Relaxed structures from a DFT study of N on O's site in amorphous In-Ga-Zn oxide (In:Ga:Zn = 2:1:2)

They can include metastable forms and reference structures, such as a clean host or a free molecule. Learned potentials proposed many of the starting structures, and made any amorphous part.

A periodic cell (Ga14In28NO90Zn28, charge +1), relaxed in r2SCAN:
161
Lattice="12.7584 0 0 0 12.7584 0 0 0 12.7584" pbc="T T T"
O 3.674 1.806 0.136
O 3.156 8.329 0.109
Zn 4.392 10.081 0.135
Zn 11.208 2.913 0.247
Zn 4.577 6.889 0.204
In 8.343 5.341 0.435
In 0.525 5.675 0.39
O 9.067 0.43 0.46
Zn 10.238 10.606 0.51
Ga 0.614 11.897 0.504
In 5.763 2.609 0.619
O 10.83 8.612 0.739
In 7.356 9.215 1.04
O 6.09 11.027 1.032
O 9.578 3.81 1.108
O 11.682 11.746 1.274
O 8.232 7.189 1.395
Zn 12.612 8.976 1.444
O 1.552 2.861 1.461
O 0.888 7.251 1.74
O 1.817 12.633 1.704
O 11.32 1.921 1.99
O 4.201 6.47 1.98
O 3.576 10.156 2.035
O 6.997 1.759 2.077
In 9.039 1.878 2.081
O 4.476 3.325 2.085
O 12.232 4.926 2.187
In 2.776 8.11 2.229
O 9.035 10.045 2.206
In 3.108 1.664 2.285
Ga 11.389 0.184 2.606
Zn 0.076 3.104 2.623
In 9.8 8.088 2.661
Zn 10.353 4.551 2.785
Ga 4.774 4.951 2.828
O 6.199 8.81 2.797
O 0.924 9.939 2.77
Ga 2.22 11.207 2.753
O 6.633 5.093 2.943
Zn 6.915 6.95 2.926
In 5.289 10.907 2.987
O 4.365 0.153 3.219
Zn 8.56 11.451 3.295
Zn 12.446 6.626 3.362
O 9.717 0.235 3.479
O 11.628 8.474 3.54
Zn 6.084 1.095 3.624
O 10.335 6.178 3.779
O 9.271 3.21 3.864
O 6.874 11.992 3.949
O 12.539 12.41 3.954
O 8.256 7.747 4.212
Zn 7.453 4.007 4.344
O 3 8.036 4.271
O 3.02 2.05 4.413
In 12.318 10.238 4.402
O 12.543 2.647 4.516
O 4.072 4.986 4.529
O 2.514 11.429 4.545
Zn 6.7 8.877 4.69
O 0.778 6.127 4.901
O 6.244 2.499 5
Zn 2.804 6.287 4.978
O 5.058 10.105 4.998
Ga 3.196 0.313 5.052
Ga 0.145 0.952 5.203
Ga 9.293 6.588 5.285
O 10.491 10.753 5.35
Zn 0.429 4.282 5.454
In 3.08 9.656 5.505
Zn 9.806 12.542 5.497
In 10.366 2.934 5.628
In 4.259 3.265 5.639
O 8.077 5.279 5.713
O 0.847 9.439 5.9
In 6.306 11.526 6
O 4.642 0.1 6.217
O 1.615 0.578 6.198
O 11.426 4.559 6.245
O 7.501 9.778 6.154
O 11.301 0.92 6.27
Zn 0.657 7.464 6.282
O 8.071 0.043 6.377
Zn 9.442 9.614 6.434
Zn 7.274 1.996 6.577
O 1.988 3.787 6.56
N 9.658 7.701 6.839
O 2.473 6.703 6.953
O 8.919 2.793 7.091
O 5.629 4.153 7.158
In 6.961 5.757 7.39
O 5.672 7.45 7.415
Zn 1.814 1.99 7.532
O 3.101 9.669 7.637
O 3.802 2.294 7.68
O 8.478 7.419 7.746
Ga 2.058 5.095 7.834
In 0.941 9.932 7.945
Ga 4.714 0.667 7.964
Ga 11.712 0.398 8.065
Zn 11.518 4.734 8.091
O 0.084 7.974 8.123
In 6.894 9.098 8.107
O 5.969 11.148 8.164
O 6.474 1.202 8.315
In 3.784 7.638 8.328
Zn 10.956 7.791 8.284
O 8.776 10.328 8.403
In 8.094 12.303 8.419
O 12.334 11.447 8.46
O 0.299 1.531 8.607
Ga 4.668 3.663 8.634
O 10.067 0.534 8.898
Zn 9.509 2.566 8.867
O 0.585 5.021 8.885
O 3.534 5.07 8.958
O 10.553 6.041 9.158
O 3.61 0.038 9.259
O 7.541 5.524 9.413
In 4.03 10.756 9.408
O 11.102 3.441 9.48
O 4.951 8.908 9.619
Zn 0.486 6.758 9.692
Ga 8.886 6.821 9.764
O 1.58 10.142 9.927
O 2.421 7.34 9.978
O 7.585 8.289 10.119
O 10.276 8.382 10.114
O 5.407 3.263 10.219
In 6.836 1.736 10.344
In 0.052 2.628 10.398
In 9.132 10.077 10.43
O 7.948 12.378 10.517
O 8.718 2.423 10.62
In 12.681 11.297 10.576
Zn 10.725 4.849 10.784
Zn 6.393 4.866 10.781
Zn 3.179 5.704 10.781
O 2.05 2.463 10.913
Ga 5.94 7.994 10.861
O 5.089 6.347 11.145
In 9.849 0.614 11.189
O 10.718 11.314 11.235
In 3.093 0.473 11.324
In 1.701 8.715 11.494
O 3.915 11.26 11.467
O 9.466 6.135 11.595
O 0.084 7.196 11.569
O 1.065 12.662 11.649
O 11.579 1.56 11.704
Zn 10.901 7.678 11.827
O 12.211 4.275 11.977
O 6.037 1.008 12.065
O 2.436 5.006 12.395
O 8.421 10.324 12.355
Ga 2.385 3.166 12.586
O 6.669 4.339 12.611
O 5.794 8.531 12.587
O 0.53 10.12 12.583
In 7.302 12.228 12.643

A periodic cell (Ga14In28NO90Zn28, charge +1), relaxed in HSE06:
161
Lattice="12.7584 0 0 0 12.7584 0 0 0 12.7584" pbc="T T T"
O 3.68 1.783 0.115
O 3.146 8.348 0.118
Zn 4.388 10.096 0.132
Zn 4.579 6.929 0.214
Zn 11.203 2.911 0.25
In 8.359 5.341 0.422
In 0.53 5.669 0.39
O 9.046 0.441 0.462
Zn 10.237 10.586 0.511
Ga 0.609 11.873 0.511
In 5.789 2.616 0.626
O 10.821 8.604 0.743
In 7.35 9.216 1.038
O 6.098 11.034 1.034
O 9.573 3.82 1.12
O 11.672 11.751 1.27
O 8.233 7.181 1.386
O 1.57 2.826 1.47
Zn 12.61 8.963 1.463
O 0.901 7.242 1.738
O 1.819 12.614 1.698
O 11.311 1.919 1.993
O 4.465 3.338 2.036
O 4.188 6.478 1.981
O 3.58 10.155 2.044
O 7.01 1.807 2.107
In 9.043 1.889 2.085
O 12.245 4.92 2.186
In 2.776 8.113 2.237
O 9.019 10.034 2.201
In 3.134 1.651 2.271
Ga 11.381 0.181 2.601
Zn 0.089 3.094 2.617
In 9.795 8.089 2.658
Zn 10.365 4.554 2.794
Ga 4.754 4.95 2.816
O 6.205 8.816 2.791
O 0.925 9.949 2.787
Ga 2.225 11.206 2.76
Zn 6.927 6.945 2.918
O 6.602 5.097 2.972
In 5.289 10.906 2.985
O 4.376 0.15 3.196
Zn 8.545 11.465 3.263
Zn 12.452 6.625 3.365
O 9.711 0.23 3.474
O 11.627 8.484 3.514
Zn 6.09 1.091 3.629
O 10.329 6.19 3.78
O 9.283 3.211 3.874
O 6.866 11.98 3.956
O 12.522 12.407 3.954
O 8.259 7.749 4.201
O 2.991 8.06 4.277
O 3.08 2.047 4.404
Zn 7.454 4.009 4.354
In 12.322 10.229 4.405
O 12.555 2.646 4.513
O 4.033 4.972 4.504
O 2.537 11.441 4.544
Zn 6.704 8.884 4.679
O 0.779 6.141 4.913
O 6.252 2.492 5.022
Zn 2.808 6.306 4.983
O 5.057 10.108 4.995
Ga 3.21 0.321 5.056
Ga 0.14 0.95 5.19
Ga 9.282 6.593 5.284
O 10.513 10.739 5.36
Zn 0.427 4.29 5.458
In 3.083 9.676 5.512
Zn 9.826 12.527 5.492
In 10.374 2.931 5.628
In 4.278 3.281 5.629
O 8.06 5.297 5.723
O 0.859 9.466 5.908
In 6.307 11.509 6.006
O 4.646 0.075 6.228
O 1.619 0.604 6.172
O 11.426 4.539 6.249
O 7.497 9.771 6.156
O 11.306 0.921 6.266
Zn 0.676 7.487 6.286
O 8.079 0.004 6.387
Zn 9.438 9.608 6.426
Zn 7.304 1.947 6.572
O 1.984 3.807 6.567
N 9.636 7.693 6.845
O 2.493 6.722 6.966
O 8.938 2.765 7.079
O 5.588 4.208 7.144
In 6.949 5.773 7.395
Zn 1.802 2.012 7.508
O 5.667 7.462 7.452
O 3.097 9.7 7.65
O 3.809 2.307 7.657
O 8.481 7.422 7.737
Ga 2.065 5.114 7.836
Ga 4.71 0.696 7.952
In 0.939 9.944 7.952
Ga 11.719 0.4 8.062
Zn 11.526 4.744 8.093
O 0.067 7.999 8.108
In 6.915 9.086 8.104
O 5.989 11.107 8.168
O 6.479 1.176 8.314
In 3.774 7.68 8.338
Zn 10.943 7.79 8.292
O 8.776 10.322 8.419
In 8.112 12.29 8.425
O 12.352 11.465 8.463
O 0.295 1.543 8.599
Ga 4.661 3.675 8.62
O 10.075 0.52 8.896
Zn 9.532 2.553 8.864
O 0.58 5.072 8.857
O 3.509 5.042 8.982
O 10.537 6.043 9.155
O 3.647 0.045 9.265
O 7.527 5.537 9.406
In 4.119 10.785 9.396
O 11.117 3.443 9.479
O 4.93 8.91 9.644
Zn 0.502 6.797 9.678
Ga 8.879 6.813 9.768
O 1.486 10.09 9.947
O 2.431 7.347 9.988
O 7.575 8.285 10.111
O 10.258 8.377 10.122
O 5.433 3.258 10.181
In 6.832 1.725 10.335
In 0.031 2.595 10.407
In 9.121 10.063 10.437
O 7.941 12.37 10.513
O 8.709 2.393 10.596
In 12.65 11.277 10.581
Zn 6.383 4.863 10.78
Zn 10.754 4.863 10.776
Zn 3.18 5.709 10.791
O 2.011 2.43 10.938
Ga 5.935 7.992 10.858
In 9.829 0.606 11.193
O 5.091 6.349 11.163
O 10.699 11.306 11.228
In 3.054 0.456 11.319
O 3.905 11.264 11.446
In 1.69 8.711 11.51
O 9.466 6.128 11.59
O 0.088 7.186 11.574
O 1.043 12.626 11.647
O 11.548 1.557 11.698
Zn 10.903 7.675 11.828
O 12.208 4.272 11.99
O 6.084 1.033 12.082
O 2.416 4.982 12.392
O 8.41 10.32 12.351
Ga 2.389 3.145 12.594
O 6.698 4.332 12.606
O 5.799 8.546 12.578
O 0.524 10.101 12.61
In 7.305 12.221 12.635

A periodic cell (Ga14In28NO90Zn28, net moment 1 μB), relaxed in r2SCAN:
161
Lattice="12.7584 0 0 0 12.7584 0 0 0 12.7584" pbc="T T T"
O 3.687 1.805 0.119
O 3.115 8.339 0.085
Zn 4.362 10.116 0.129
Zn 11.233 2.884 0.226
Zn 4.521 6.871 0.184
In 0.546 5.653 0.334
In 8.371 5.348 0.416
O 9.087 0.427 0.474
Zn 10.208 10.654 0.525
Ga 0.606 11.895 0.478
In 5.768 2.676 0.68
O 10.834 8.636 0.688
O 9.562 3.761 1.045
In 7.314 9.234 1.049
O 6.061 11.043 1.042
O 11.691 11.748 1.293
O 1.566 2.838 1.428
O 8.195 7.195 1.389
Zn 12.625 8.976 1.369
O 0.869 7.24 1.689
O 1.829 12.618 1.668
O 11.351 1.939 1.98
O 4.146 6.471 1.963
O 3.596 10.146 2.035
O 6.988 1.816 2.142
In 9.028 1.853 2.085
O 4.437 3.381 2.093
O 12.289 4.872 2.132
In 2.753 8.112 2.206
O 9.019 10.027 2.175
In 3.132 1.649 2.254
Ga 11.385 0.208 2.613
Zn 0.135 3.071 2.637
In 9.816 8.087 2.571
Zn 10.409 4.454 2.688
O 0.922 9.933 2.713
Ga 2.228 11.198 2.724
Ga 4.712 4.997 2.891
O 6.215 8.801 2.852
Zn 6.98 6.974 2.987
In 5.306 10.901 3.016
O 6.568 5.155 3.053
O 4.397 0.149 3.206
Zn 12.455 6.577 3.27
O 9.719 0.286 3.476
O 10.295 6.145 3.524
O 11.634 8.446 3.508
Zn 8.716 11.339 3.472
Zn 6.131 1.056 3.69
O 9.283 3.22 3.841
O 6.934 11.931 3.956
O 12.546 12.416 3.954
O 2.999 8.033 4.237
Zn 7.468 4.008 4.333
O 8.351 7.822 4.301
In 12.27 10.264 4.31
O 2.963 2.029 4.358
O 12.536 2.634 4.529
O 2.511 11.422 4.514
O 3.944 5.001 4.565
Zn 6.575 8.811 4.774
O 0.66 6.153 4.918
Ga 3.207 0.304 5.025
O 6.213 2.551 4.982
Zn 2.657 6.342 5.044
O 5.022 10.095 5.043
O 10.239 10.758 4.958
Ga 0.164 0.946 5.221
Ga 9.48 6.502 5.174
Zn 0.42 4.282 5.476
In 2.987 9.631 5.485
Zn 9.752 12.56 5.55
In 10.345 2.906 5.618
In 4.194 3.242 5.616
O 8.219 5.28 5.696
Zn 9.368 9.258 5.826
O 0.716 9.449 5.847
In 6.324 11.519 6.005
O 4.697 0.193 6.113
Zn 12.637 7.526 6.093
N 10.594 7.748 6.127
O 1.639 0.561 6.196
O 11.384 4.556 6.219
O 7.508 9.708 6.199
O 11.3 0.872 6.272
O 8.051 0.02 6.416
O 1.981 3.756 6.566
Zn 7.107 2.317 6.721
O 2.491 6.711 6.97
O 8.915 2.784 7.093
O 5.834 4.075 7.2
In 7.151 5.741 7.432
O 5.766 7.382 7.394
Zn 1.905 1.919 7.582
O 3.884 2.261 7.636
O 3.049 9.644 7.602
Ga 2.08 5.114 7.808
O 8.611 7.397 7.92
In 0.871 9.82 7.918
Ga 4.812 0.52 7.958
Ga 11.716 0.381 8.08
Zn 11.55 4.759 8.069
O 12.625 7.991 8.131
In 7.066 8.923 8.15
O 5.753 11.49 8.13
Zn 10.645 7.83 8.184
In 3.835 7.63 8.265
O 6.495 1.329 8.376
O 12.309 11.413 8.441
In 8.03 12.386 8.459
O 0.326 1.498 8.597
Ga 4.735 3.616 8.614
O 8.537 10.386 8.579
O 10.071 0.538 8.911
Zn 9.514 2.568 8.869
O 0.618 5.003 8.88
O 3.587 5.027 8.902
O 3.51 0.076 9.207
O 10.623 6.06 9.175
O 11.13 3.43 9.426
In 3.934 10.767 9.363
O 7.601 5.416 9.477
O 5.043 8.968 9.511
Zn 0.391 6.788 9.591
Ga 8.884 6.782 9.816
O 2.419 7.341 9.903
O 1.582 10.133 9.883
O 10.272 8.41 10.115
O 5.377 3.288 10.267
O 7.593 8.213 10.275
In 6.869 1.824 10.414
In 0.067 2.628 10.365
In 9.11 10.063 10.497
In 12.667 11.28 10.549
O 8.773 2.494 10.649
O 7.911 12.512 10.564
Zn 3.148 5.686 10.693
Zn 10.739 4.813 10.755
Zn 6.334 4.91 10.803
O 2.058 2.466 10.896
Ga 5.887 8.047 10.874
O 5.038 6.392 11.116
In 9.846 0.631 11.193
In 3.075 0.49 11.277
O 10.706 11.324 11.251
In 1.692 8.686 11.432
O 3.917 11.275 11.43
O 0.101 7.172 11.529
O 9.531 6.12 11.613
O 1.056 12.648 11.62
O 11.602 1.544 11.674
Zn 10.941 7.683 11.783
O 12.226 4.247 11.946
O 6.083 1.095 12.144
O 2.46 5.007 12.349
O 8.376 10.372 12.381
O 0.524 10.118 12.532
Ga 2.411 3.167 12.568
O 5.732 8.56 12.608
O 6.636 4.422 12.653
In 7.288 12.266 12.681

A periodic cell (Ga14In28NO90Zn28, net moment 1 μB), relaxed in HSE06:
161
Lattice="12.7584 0 0 0 12.7584 0 0 0 12.7584" pbc="T T T"
O 3.69 1.784 0.097
O 3.111 8.358 0.09
Zn 4.362 10.132 0.127
Zn 11.227 2.886 0.233
Zn 4.532 6.911 0.193
In 0.557 5.648 0.335
In 8.395 5.353 0.403
O 9.066 0.442 0.477
Zn 10.211 10.633 0.522
Ga 0.598 11.877 0.478
In 5.802 2.694 0.698
O 10.834 8.629 0.691
In 7.309 9.239 1.048
O 6.067 11.049 1.04
O 9.56 3.77 1.058
O 11.682 11.754 1.286
O 1.584 2.809 1.431
O 8.199 7.192 1.376
Zn 12.63 8.96 1.374
O 0.885 7.231 1.688
O 1.829 12.599 1.656
O 11.344 1.937 1.987
O 4.135 6.476 1.962
O 3.597 10.146 2.042
In 9.032 1.859 2.092
O 4.426 3.392 2.051
O 12.306 4.869 2.136
In 3.154 1.635 2.232
O 7.003 1.884 2.194
In 2.758 8.113 2.209
O 9.007 10.013 2.169
Ga 11.377 0.205 2.609
Zn 0.15 3.06 2.63
In 9.816 8.086 2.563
Zn 10.425 4.446 2.698
O 0.912 9.945 2.716
Ga 2.226 11.193 2.722
O 6.213 8.805 2.838
Ga 4.694 4.995 2.882
Zn 6.986 6.973 2.965
In 5.304 10.911 3.009
O 6.538 5.164 3.073
O 4.407 0.15 3.184
Zn 12.463 6.576 3.274
O 9.713 0.282 3.466
O 10.278 6.148 3.51
O 11.629 8.443 3.495
Zn 8.712 11.339 3.456
Zn 6.136 1.058 3.707
O 9.294 3.22 3.856
O 6.927 11.921 3.959
O 12.525 12.408 3.956
O 2.977 8.054 4.239
O 2.992 2.02 4.337
Zn 7.458 4.004 4.325
O 8.342 7.824 4.285
In 12.264 10.252 4.303
O 12.55 2.628 4.523
O 2.521 11.429 4.506
O 3.919 4.986 4.55
Zn 6.565 8.825 4.756
O 0.658 6.156 4.934
O 10.241 10.741 4.941
Ga 3.212 0.307 5.02
O 6.196 2.561 5.006
Zn 2.661 6.356 5.048
O 5.015 10.104 5.032
Ga 9.453 6.499 5.15
Ga 0.154 0.942 5.21
Zn 0.419 4.275 5.482
In 2.986 9.648 5.482
Zn 9.764 12.541 5.549
In 10.335 2.902 5.629
In 4.181 3.24 5.602
O 8.203 5.288 5.705
Zn 9.344 9.258 5.807
O 0.709 9.472 5.849
In 6.323 11.509 6.01
O 4.697 0.179 6.106
Zn 12.644 7.536 6.106
N 10.573 7.735 6.108
O 1.638 0.576 6.173
O 11.389 4.52 6.232
O 7.486 9.689 6.206
O 11.299 0.871 6.272
O 8.067 12.705 6.427
O 1.99 3.762 6.568
Zn 7.079 2.394 6.765
O 2.542 6.706 6.979
O 8.919 2.754 7.095
O 5.845 4.092 7.223
In 7.153 5.757 7.446
O 5.767 7.381 7.44
Zn 1.9 1.924 7.565
O 3.898 2.263 7.613
O 3.042 9.663 7.599
Ga 2.102 5.117 7.806
Ga 4.816 0.521 7.946
O 8.624 7.399 7.914
In 0.872 9.84 7.914
Ga 11.718 0.38 8.079
Zn 11.563 4.765 8.078
O 12.636 8.013 8.118
O 5.733 11.498 8.123
Zn 10.663 7.838 8.211
In 7.089 8.903 8.151
In 3.833 7.668 8.271
O 6.497 1.319 8.381
O 12.316 11.42 8.445
In 8.038 12.39 8.462
O 0.321 1.5 8.595
Ga 4.736 3.606 8.615
O 8.504 10.39 8.606
O 0.624 5.048 8.846
O 10.076 0.528 8.916
Zn 9.536 2.56 8.875
O 3.572 4.985 8.926
O 3.522 0.085 9.21
O 10.623 6.067 9.177
O 11.147 3.433 9.435
In 3.971 10.79 9.357
O 7.605 5.427 9.478
O 5.032 8.981 9.522
Zn 0.428 6.816 9.579
Ga 8.888 6.781 9.814
O 2.441 7.348 9.912
O 1.533 10.105 9.889
O 10.262 8.42 10.13
O 5.399 3.281 10.256
O 7.587 8.207 10.268
In 6.864 1.81 10.418
In 0.045 2.586 10.38
In 9.097 10.058 10.503
O 8.761 2.466 10.636
In 12.645 11.256 10.551
O 7.898 12.51 10.563
Zn 3.16 5.688 10.701
Zn 10.778 4.835 10.753
Zn 6.336 4.907 10.805
O 2.022 2.44 10.914
Ga 5.885 8.049 10.866
O 5.047 6.397 11.129
In 9.828 0.624 11.198
O 10.692 11.319 11.241
In 3.035 0.478 11.27
In 1.694 8.689 11.439
O 3.896 11.28 11.417
O 0.115 7.171 11.53
O 9.541 6.121 11.61
O 1.03 12.622 11.612
O 11.571 1.542 11.678
Zn 10.951 7.682 11.782
O 12.23 4.246 11.962
O 6.133 1.124 12.18
O 2.446 4.986 12.344
O 8.369 10.371 12.379
O 0.518 10.107 12.536
Ga 2.416 3.149 12.57
O 5.739 8.577 12.595
O 6.67 4.424 12.654
In 7.292 12.261 12.677

A periodic cell (Ga14In28NO90Zn28, charge -1), relaxed in r2SCAN:
161
Lattice="12.7584 0 0 0 12.7584 0 0 0 12.7584" pbc="T T T"
O 3.658 1.759 0.104
O 3.124 8.357 0.106
Zn 4.381 10.121 0.139
Zn 11.23 2.919 0.236
Zn 4.54 6.917 0.195
In 0.559 5.653 0.343
In 8.372 5.364 0.381
O 9.073 0.464 0.483
Zn 10.207 10.61 0.523
Ga 0.577 11.859 0.462
O 10.774 8.591 0.622
In 5.765 2.666 0.687
O 6.076 11.047 1.049
O 9.569 3.803 1.062
In 7.324 9.228 1.059
O 11.678 11.721 1.314
O 1.553 2.829 1.438
O 8.177 7.172 1.41
Zn 12.566 8.942 1.402
O 1.826 12.603 1.625
O 0.88 7.226 1.694
O 11.349 1.935 1.975
O 4.405 3.394 2.046
O 4.143 6.492 1.961
O 3.628 10.157 2.036
In 9.037 1.882 2.094
O 12.269 4.876 2.129
In 3.128 1.643 2.247
O 6.998 1.876 2.171
In 2.733 8.138 2.224
O 9.022 10.023 2.175
Ga 11.379 0.206 2.609
Zn 0.115 3.082 2.64
In 9.792 8.066 2.588
Zn 10.382 4.522 2.716
O 0.987 9.919 2.707
Ga 2.256 11.213 2.707
Ga 4.687 5 2.871
O 6.234 8.806 2.861
Zn 6.979 6.955 3.023
In 5.331 10.893 3.025
O 6.537 5.14 3.083
O 4.417 0.157 3.179
Zn 12.447 6.592 3.279
O 11.668 8.518 3.313
O 9.716 0.3 3.479
Zn 8.737 11.328 3.485
O 10.343 6.185 3.615
Zn 6.134 1.06 3.676
O 9.302 3.237 3.847
O 12.562 12.425 3.938
O 6.952 11.943 3.964
O 3.03 8.043 4.25
O 8.338 7.795 4.313
In 12.289 10.255 4.289
O 3.007 2.041 4.362
Zn 7.484 4.019 4.361
O 12.537 2.647 4.542
O 3.892 4.981 4.524
O 2.556 11.442 4.496
Zn 6.613 8.798 4.799
O 0.671 6.178 4.909
O 10.259 10.785 4.94
Ga 3.221 0.322 5.031
O 6.254 2.526 5.006
Zn 2.665 6.357 5.055
O 5.045 10.086 5.053
Ga 0.162 0.945 5.217
Ga 9.517 6.566 5.303
Zn 0.433 4.315 5.481
In 2.998 9.649 5.488
Zn 9.773 12.578 5.542
In 10.384 2.937 5.616
In 4.227 3.27 5.633
O 8.223 5.293 5.702
O 0.758 9.501 5.829
Zn 9.46 9.286 5.898
In 6.329 11.511 6.002
O 4.71 0.18 6.117
Zn 12.559 7.537 6.071
O 1.643 0.564 6.184
O 11.403 4.586 6.238
O 7.566 9.752 6.192
O 11.31 0.871 6.274
N 10.614 7.786 6.25
O 8.06 0.036 6.437
Zn 7.238 2.037 6.613
O 1.964 3.751 6.582
O 2.538 6.656 6.983
O 8.94 2.763 7.065
O 5.625 4.166 7.14
O 5.665 7.452 7.237
In 6.999 5.748 7.34
Zn 1.881 1.928 7.569
O 3.857 2.223 7.644
O 3.08 9.656 7.624
Ga 2.063 5.096 7.835
O 8.369 7.312 7.95
In 0.876 9.811 7.914
Ga 4.805 0.523 7.963
Ga 11.712 0.371 8.089
Zn 11.513 4.866 8.081
O 0.029 7.927 8.09
In 7.024 8.92 8.099
O 5.771 11.486 8.13
Zn 10.716 7.903 8.219
In 3.833 7.649 8.255
O 6.496 1.328 8.356
O 12.301 11.405 8.43
In 8.021 12.343 8.495
O 0.294 1.531 8.576
Ga 4.69 3.59 8.618
O 8.484 10.343 8.646
O 10.058 0.535 8.91
Zn 9.501 2.581 8.86
O 0.587 5.015 8.904
O 3.519 4.959 8.981
O 3.522 0.04 9.216
O 10.524 6.142 9.195
O 11.093 3.499 9.408
O 7.457 5.248 9.403
In 3.986 10.744 9.368
O 5.181 8.953 9.5
Zn 0.501 6.826 9.594
Ga 8.726 6.579 9.703
O 2.506 7.365 9.939
O 1.547 10.101 9.895
O 10.755 8.755 10.051
In 0.033 2.671 10.335
O 5.32 3.224 10.27
In 6.859 1.816 10.408
O 7.757 8.11 10.412
In 9.166 9.966 10.52
In 12.555 11.126 10.548
O 8.758 2.508 10.637
O 7.88 12.554 10.571
Zn 3.171 5.694 10.738
Zn 6.262 4.846 10.824
Zn 10.755 4.86 10.767
O 2.004 2.428 10.908
Ga 5.996 8.023 10.887
O 5.077 6.402 11.134
In 9.835 0.657 11.203
In 2.984 0.444 11.264
O 10.647 11.381 11.308
O 3.891 11.239 11.425
O 0.147 7.145 11.524
In 1.699 8.696 11.461
O 9.494 6.133 11.556
O 0.978 12.563 11.575
O 11.58 1.603 11.663
Zn 10.967 7.706 11.675
O 12.224 4.272 11.944
O 6.102 1.101 12.166
O 2.464 4.976 12.363
O 8.355 10.362 12.365
Ga 2.399 3.136 12.567
O 5.75 8.577 12.596
O 0.473 10.07 12.556
O 6.639 4.408 12.661
In 7.301 12.261 12.678

A periodic cell (Ga14In28NO90Zn28, charge -1), relaxed in HSE06:
161
Lattice="12.7584 0 0 0 12.7584 0 0 0 12.7584" pbc="T T T"
O 3.663 1.746 0.093
O 3.109 8.375 0.114
Zn 4.376 10.134 0.14
Zn 11.22 2.913 0.235
Zn 4.535 6.953 0.207
In 0.558 5.65 0.338
In 8.39 5.367 0.368
O 9.058 0.477 0.479
Zn 10.212 10.598 0.515
Ga 0.58 11.847 0.473
O 10.778 8.589 0.626
In 5.799 2.683 0.699
O 6.083 11.057 1.046
O 9.563 3.808 1.067
In 7.321 9.237 1.053
O 11.674 11.731 1.305
O 8.185 7.171 1.392
Zn 12.573 8.937 1.408
O 1.577 2.801 1.453
O 1.828 12.59 1.63
O 0.887 7.22 1.691
O 11.342 1.933 1.977
O 4.41 3.405 2.015
O 4.128 6.498 1.966
O 3.63 10.156 2.046
In 9.041 1.887 2.095
O 12.283 4.87 2.126
In 3.159 1.638 2.239
O 7.013 1.904 2.193
In 2.729 8.14 2.232
O 9.014 10.013 2.166
Ga 11.371 0.203 2.604
Zn 0.124 3.071 2.631
In 9.794 8.07 2.577
Zn 10.394 4.519 2.714
O 0.982 9.929 2.719
Ga 2.259 11.211 2.716
O 6.238 8.814 2.847
Ga 4.673 5.002 2.867
Zn 6.992 6.954 3
In 5.331 10.9 3.019
O 6.513 5.151 3.105
O 4.433 0.157 3.157
Zn 12.451 6.59 3.278
O 11.663 8.523 3.311
O 9.71 0.3 3.471
Zn 8.738 11.328 3.472
O 10.332 6.192 3.595
Zn 6.142 1.059 3.681
O 9.313 3.239 3.852
O 12.541 12.418 3.938
O 6.948 11.928 3.971
O 8.339 7.802 4.292
O 3.005 8.066 4.257
In 12.286 10.25 4.289
O 3.067 2.044 4.356
Zn 7.485 4.028 4.367
O 12.542 2.64 4.537
O 3.872 4.972 4.514
O 2.575 11.455 4.497
Zn 6.626 8.822 4.773
O 0.671 6.185 4.916
O 10.257 10.782 4.93
Ga 3.231 0.334 5.036
O 6.267 2.523 5.024
O 5.041 10.09 5.043
Zn 2.669 6.371 5.066
Ga 0.152 0.939 5.206
Ga 9.507 6.572 5.283
Zn 0.436 4.316 5.482
In 2.995 9.668 5.491
Zn 9.778 12.571 5.543
In 10.393 2.939 5.607
In 4.253 3.283 5.63
O 8.21 5.315 5.709
O 0.757 9.538 5.836
Zn 9.452 9.285 5.883
In 6.323 11.498 6.005
O 4.716 0.167 6.117
Zn 12.55 7.549 6.073
O 1.644 0.587 6.159
O 11.41 4.564 6.238
N 10.601 7.781 6.235
O 7.551 9.741 6.202
O 11.313 0.866 6.273
O 8.059 0.005 6.448
Zn 7.267 1.996 6.61
O 1.961 3.762 6.592
O 8.964 2.739 7.049
O 2.571 6.658 6.998
O 5.6 4.203 7.139
O 5.664 7.443 7.297
In 7 5.752 7.356
Zn 1.875 1.943 7.549
O 3.869 2.225 7.627
O 3.073 9.678 7.631
Ga 2.074 5.104 7.84
In 0.868 9.824 7.918
Ga 4.811 0.534 7.956
O 8.372 7.313 7.961
Ga 11.713 0.369 8.088
Zn 11.53 4.85 8.081
O 0.013 7.956 8.082
In 7.029 8.903 8.105
O 5.766 11.493 8.125
Zn 10.693 7.87 8.207
In 3.823 7.685 8.265
O 6.505 1.317 8.36
O 12.309 11.414 8.44
In 8.012 12.335 8.504
O 0.299 1.517 8.582
Ga 4.687 3.59 8.61
O 8.442 10.342 8.674
O 10.057 0.516 8.906
Zn 9.528 2.563 8.851
O 0.587 5.06 8.882
O 3.492 4.915 9.009
O 3.548 0.049 9.229
O 10.507 6.111 9.183
O 11.122 3.477 9.408
O 7.449 5.263 9.406
In 4.032 10.768 9.364
O 5.178 8.969 9.509
Zn 0.509 6.856 9.58
Ga 8.727 6.579 9.713
O 2.513 7.375 9.945
O 1.491 10.074 9.906
O 10.682 8.705 10.051
O 5.345 3.222 10.246
In 6.863 1.816 10.408
In 0.021 2.622 10.354
O 7.738 8.097 10.419
In 9.15 9.952 10.525
O 8.76 2.482 10.615
In 12.556 11.146 10.554
O 7.868 12.554 10.573
Zn 3.165 5.696 10.744
Zn 6.25 4.852 10.825
Zn 10.782 4.86 10.751
O 1.978 2.407 10.933
Ga 5.983 8.024 10.888
In 9.82 0.642 11.199
O 5.067 6.408 11.152
In 2.973 0.44 11.265
O 10.643 11.367 11.287
O 3.878 11.242 11.413
O 0.15 7.145 11.527
In 1.689 8.698 11.47
O 9.504 6.119 11.553
O 0.978 12.553 11.586
O 11.553 1.586 11.665
Zn 10.965 7.7 11.68
O 12.222 4.264 11.954
O 6.138 1.131 12.183
O 2.442 4.959 12.363
O 8.351 10.367 12.362
Ga 2.401 3.122 12.578
O 5.749 8.592 12.593
O 0.475 10.069 12.566
O 6.668 4.409 12.655
In 7.302 12.266 12.675
